Relaxed structures: Fm-3m Ar(100) on Fm-3m BaS(100)

8 cells of Ar(100) on 5 of BaS(100), with [010] along [01-3]; the film is strained by −2.4% and −2.4% in the plane and +3.8% along its normal. The learned potential PET-MAD placed the film on the substrate, for up to three pairs of terminations. DFT then relaxed up to 6 Å on each side of the interface, with the rest of the substrate held and the rest of the film rigid, and the same atoms of each slab alone.

The interface (Ar56Ba30S30), relaxed in r2SCAN+rVV10:
116
Lattice="4.517 9.034 0 -9.034 4.517 0 0 0 50.4" pbc="T T F"
Ba -2.255 2.259 6.986
S -9.032 4.519 6.992
S -4.515 4.519 6.992
S 0.002 4.519 6.992
Ba -6.772 6.776 6.986
Ba -2.255 6.776 6.986
Ba 2.262 6.776 6.986
S -4.515 9.036 6.992
S 0.002 9.036 6.992
Ba -2.255 11.293 6.986
S -2.257 2.264 10.118
Ba -9.03 4.521 10.126
Ba -4.513 4.521 10.126
Ba 0.004 4.521 10.126
S -6.774 6.781 10.118
S -2.257 6.781 10.118
S 2.26 6.781 10.118
Ba -4.513 9.038 10.126
Ba 0.004 9.038 10.126
S -2.257 11.298 10.118
S 0 0 13.335
Ba -2.259 2.259 13.335
S -4.517 4.517 13.335
S 0 4.517 13.335
Ba -6.775 6.776 13.335
Ba -2.259 6.776 13.335
Ba 2.259 6.776 13.335
S -4.517 9.034 13.335
S 0 9.034 13.335
Ba -2.258 11.293 13.335
Ba 0 0 16.529
S -2.259 2.259 16.529
Ba -4.517 4.517 16.529
Ba 0 4.517 16.529
S -6.775 6.776 16.529
S -2.259 6.776 16.529
S 2.259 6.776 16.529
Ba -4.517 9.034 16.529
Ba 0 9.034 16.529
S -2.258 11.293 16.529
Ba -2.256 2.258 19.745
S -4.516 4.516 19.747
Ba -6.775 6.776 19.743
Ba -2.256 6.776 19.745
Ba 2.259 6.775 19.746
Ba -2.258 11.291 19.743
S -9.033 4.516 19.758
S 0.001 4.517 19.757
S -4.517 9.033 19.754
S 0.002 9.034 19.758
S -2.253 2.261 22.898
Ba -9.029 4.516 22.902
Ba -4.515 4.517 22.886
Ba 0.001 4.516 22.903
S -6.772 6.772 22.894
S -2.26 6.776 22.898
S 2.259 6.776 22.899
Ba -4.515 9.032 22.897
Ba 0.001 9.035 22.903
S -2.255 11.29 22.893
Ar -4.171 4.574 26.489
Ar -0.687 5.551 26.514
Ar -5.045 8.101 26.482
Ar -1.59 9.052 26.476
Ar 0.613 2.27 26.662
Ar -3.023 12.38 26.709
Ar 1.71 10.268 26.766
Ar 2.63 6.846 26.889
Ar -2.869 6.85 29.291
Ar -1.791 3.474 29.43
Ar -6.223 5.703 29.404
Ar -0.654 11.344 29.401
Ar 1.604 4.54 29.453
Ar 0.487 7.972 29.488
Ar 3.915 9.123 29.49
Ar -4.035 10.202 29.462
Ar 0.5 2.32 32.118
Ar -4.017 4.579 32.118
Ar -0.629 5.708 32.118
Ar 2.759 6.837 32.118
Ar -5.146 7.967 32.118
Ar -1.758 9.096 32.118
Ar 1.629 10.225 32.118
Ar -2.888 12.484 32.118
Ar -1.759 3.45 34.805
Ar 1.629 4.579 34.805
Ar -6.276 5.708 34.805
Ar -2.888 6.837 34.805
Ar 0.5 7.967 34.805
Ar 3.888 9.096 34.805
Ar -4.017 10.225 34.805
Ar -0.629 11.354 34.805
Ar 0.5 2.32 37.493
Ar -4.017 4.579 37.493
Ar -0.629 5.708 37.493
Ar 2.759 6.837 37.493
Ar -5.146 7.967 37.493
Ar -1.758 9.096 37.493
Ar 1.629 10.225 37.493
Ar -2.888 12.484 37.493
Ar -1.772 3.441 40.343
Ar 1.615 4.57 40.343
Ar -6.289 5.699 40.343
Ar -2.902 6.829 40.343
Ar 0.486 7.958 40.343
Ar 3.874 9.087 40.343
Ar -4.031 10.216 40.343
Ar -0.643 11.345 40.343
Ar 0.453 2.298 43.122
Ar -4.064 4.557 43.122
Ar -0.676 5.686 43.122
Ar 2.712 6.815 43.122
Ar -5.193 7.944 43.122
Ar -1.805 9.074 43.122
Ar 1.582 10.203 43.122
Ar -2.935 12.461 43.122

The strained slab of Fm-3m Ar(100) alone (Ar56), relaxed in r2SCAN+rVV10:
56
Lattice="4.517 9.034 0 -9.034 4.517 0 0 0 32" pbc="T T F"
Ar -1.703 9.136 6.984
Ar -0.8 5.498 7.178
Ar -5.174 7.931 7.462
Ar -4.225 4.43 7.971
Ar 0.502 2.258 8.396
Ar 2.457 6.615 8.442
Ar -3.122 12.236 8.359
Ar 1.525 10.092 8.45
Ar -2.537 7.174 10.004
Ar -2.017 3.677 10.973
Ar -5.815 5.794 11.03
Ar -0.789 11.241 11.054
Ar 1.455 4.433 11.166
Ar -4.188 10.161 11.178
Ar -0.44 0.227 11.252
Ar 0.645 7.964 11.354
Ar 0.612 2.353 14.011
Ar -3.905 4.611 14.011
Ar -0.517 5.74 14.011
Ar 2.871 6.87 14.011
Ar -5.034 7.999 14.011
Ar -1.646 9.128 14.011
Ar 1.742 10.257 14.011
Ar -2.776 12.516 14.011
Ar -1.646 3.482 16.699
Ar 1.742 4.611 16.699
Ar -6.163 5.74 16.699
Ar -2.775 6.87 16.699
Ar 0.612 7.999 16.699
Ar 4 9.128 16.699
Ar -3.905 10.257 16.699
Ar -0.517 11.387 16.699
Ar 0.612 2.353 19.387
Ar -3.905 4.611 19.387
Ar -0.517 5.74 19.387
Ar 2.871 6.87 19.387
Ar -5.034 7.999 19.387
Ar -1.646 9.128 19.387
Ar 1.742 10.257 19.387
Ar -2.776 12.516 19.387
Ar -1.66 3.473 22.237
Ar 1.727 4.602 22.237
Ar -6.177 5.732 22.237
Ar -2.789 6.861 22.237
Ar 0.598 7.99 22.237
Ar 3.986 9.119 22.237
Ar -3.919 10.249 22.237
Ar -0.531 11.378 22.237
Ar 0.565 2.331 25.016
Ar -3.952 4.589 25.016
Ar -0.564 5.718 25.016
Ar 2.824 6.848 25.016
Ar -5.081 7.977 25.016
Ar -1.693 9.106 25.016
Ar 1.695 10.235 25.016
Ar -2.822 12.494 25.016
